Ti4C2Te3Se (Amm2)

Ti4C2Te3Se was built from Hf2CS2 (I-4m2; itself a randomly generated crystal) by replacing S by Te, then replacing Hf by Ti, then replacing 25% of the Te by Se in an ordered pattern.

How was it computed?
rev-vdW-DF2: plane-wave DFT (Quantum ESPRESSO), gave the structure

Computing times, on virtual CPUs of a shared server
Method | k-points | One run
rev-vdW-DF2 (Quantum ESPRESSO) | 6×6×6 | 2.9 min on 8 CPUs
r2SCAN+rVV10 (VASP) | 6×6×6 | not given
One run is the wall time to compute the 10-atom cell from scratch, at fixed geometry with those k-points, plus any analysis of its bands, orbitals and charges, which differs between methods.

The formation energy's elemental references include diamond-cubic C.

Where are the atoms?
The crystal is orthorhombic (Amm2). Its primitive cell in POSCAR format:
Ti4C2Te3Se
1.0
4.1308 4.1308 0
4.1325 -4.1325 0
2.0654 2.0654 -6.3921
C Se Te Ti
2 1 3 4
Direct
0.4962 0 0.0075
0.996 0.5 0.008
0.3696 0.5 0.2607
0.8468 0 0.3063
0.1517 0 0.6966
0.6545 0.5 0.6911
0.7446 0.2518 0.0074
0.248 0.7482 0.0074
0.248 0.2518 0.0074
0.7446 0.7482 0.0074

Ti has 2 C at 2.07, 1 Se at 2.61 and 3 Te at 2.82 to 2.88 Å.

What does the calculation predict?
Method | Formation energy (eV/atom) | Volume per atom (Å³)
rev-vdW-DF2 | −0.544 | 21.82

It has no band gap in rev-vdW-DF2.